Relaxed crystal structures

Lu2Mo4O15 (P21/c), relaxed in r2SCAN+U:
{"group": "P2_1/c", "cell": {"a": 6.737, "b": 9.49, "c": 10.473, "beta": 105.04}, "sites": [["Lu", "4e", 0.2896, 0.0224, 0.725], ["Mo", "4e", 0.1192, 0.0972, 0.1567], ["Mo", "4e", 0.4211, 0.7431, 0.9901], ["O", "2a", 0, 0, 0], ["O", "4e", 0.0495, 0.0297, 0.2944], ["O", "4e", 0.1124, 0.2194, 0.647], ["O", "4e", 0.2553, 0.6353, 0.3826], ["O", "4e", 0.281, 0.6525, 0.0847], ["O", "4e", 0.3794, 0.0563, 0.1831], ["O", "4e", 0.3775, 0.1659, 0.8993], ["O", "4e", 0.4756, 0.124, 0.6032]]}
